Relaxed surfaces of SrCdSn2O6 (R-3)

Miller indices refer to the conventional cell with roughly a = 5.5 Å, c = 31.2 Å. A slab's termination, or an adsorbate's site, needn't be the most stable one. Unless it was free, the lattice is the bulk crystal's, which may come from another functional.

A (0001) slab (2 Cd, 12 O, 4 Sn and 2 Sr atoms), relaxed in r2SCAN:
20
Lattice="5.5476 0 0 -2.7738 4.8043 0 0 0 24.832" pbc="T T F"
Cd 0 0 8.162
O 1.011 1.814 8.549
O -1.708 3.022 8.549
O 0.697 4.773 8.549
Sn 2.774 1.601 9.582
Sn 0 3.203 9.747
O 2.169 0.048 10.855
O 4.421 1.854 10.855
O 1.731 2.902 10.855
Sr 0 0 11.906
Sr 2.774 1.601 12.926
O 0.605 1.553 13.977
O -1.731 3.504 13.977
O 1.126 4.552 13.977
Sn 0 3.203 15.085
Sn 0 0 15.25
O -0.697 1.633 16.283
O 1.708 3.384 16.283
O -1.011 4.591 16.283
Cd 2.774 1.601 16.67
